Relaxed surfaces of Zr6As2O (C2/m)

Miller indices refer to the conventional cell with roughly a = 10.8 Å, b = 3.6 Å, c = 8.6 Å, beta = 91.1°. A slab's termination, or an adsorbate's site, needn't be the most stable one. Unless it was free, the lattice is the bulk crystal's, which may come from another functional.

A (001) slab (2 As, 1 O and 6 Zr atoms), relaxed in RPBE with the first 5 atoms held:
9
Lattice="3.6273 0 0 -1.8136 5.4665 0 0 0 21.8385" pbc="T T F"
Zr 0 4.027 6.4
O 1.814 5.452 6.549
Zr 1.814 1.447 7.008
As 0 2.601 8.792
Zr 1.814 4.772 8.817
Zr 1.814 1.429 10.519
Zr 0 3.857 11.398
Zr 0 0.707 12.901
As 1.814 2.76 13.141

A (001) slab (2 As, 1 O and 6 Zr atoms), relaxed in RPBE with the first 4 atoms held:
9
Lattice="3.6273 0 0 -1.8136 5.4665 0 0 0 21.8385" pbc="T T F"
As 1.814 2.672 6.213
Zr 0 0.63 6.474
Zr 0 3.794 7.922
Zr 1.814 1.37 8.874
As 0 2.576 10.555
Zr 1.814 4.727 10.562
Zr 1.814 1.425 12.343
O 1.814 5.426 12.813
Zr 0 3.998 12.959

A (001) slab with H added as an adsorbate (4 As, 1 H, 2 O and 12 Zr atoms), relaxed in RPBE with the first 8 atoms held:
19
Lattice="1.8136 5.4665 0 -7.2545 0 0 0 0 21.8385" pbc="T T F"
As -5.441 2.672 6.213
As -1.814 2.672 6.213
Zr -3.627 0.63 6.474
Zr 0 0.63 6.474
Zr -3.627 3.794 7.922
Zr 0 3.794 7.922
Zr -5.441 1.37 8.874
Zr -1.814 1.37 8.874
As 0.003 2.593 10.546
As -3.628 2.593 10.553
Zr -5.447 4.728 10.554
Zr -1.81 4.741 10.559
Zr -5.438 1.421 12.334
Zr -1.809 1.42 12.304
O -5.422 5.39 12.787
O -1.853 5.442 12.783
Zr -3.625 3.98 12.989
Zr -0.009 4.006 12.987
H -1.818 2.993 13.721

A (001) slab with H added as an adsorbate (4 As, 1 H, 2 O and 12 Zr atoms), relaxed in RPBE with the first 10 atoms held:
19
Lattice="1.8136 5.4665 0 -7.2545 0 0 0 0 21.8385" pbc="T T F"
Zr -3.627 4.027 6.4
Zr 0 4.027 6.4
O -5.441 5.452 6.549
O -1.814 5.452 6.549
Zr -5.441 1.447 7.008
Zr -1.814 1.447 7.008
As -3.627 2.601 8.792
As 0 2.601 8.792
Zr -5.441 4.772 8.817
Zr -1.814 4.772 8.817
Zr -5.432 1.44 10.466
Zr -1.822 1.4 10.497
Zr -0.027 3.814 11.392
Zr -3.598 3.827 11.485
Zr 0.075 0.548 12.845
Zr -3.697 0.643 12.893
As -1.765 2.589 13.144
As -5.49 2.705 13.1
H -3.607 4.989 13.299
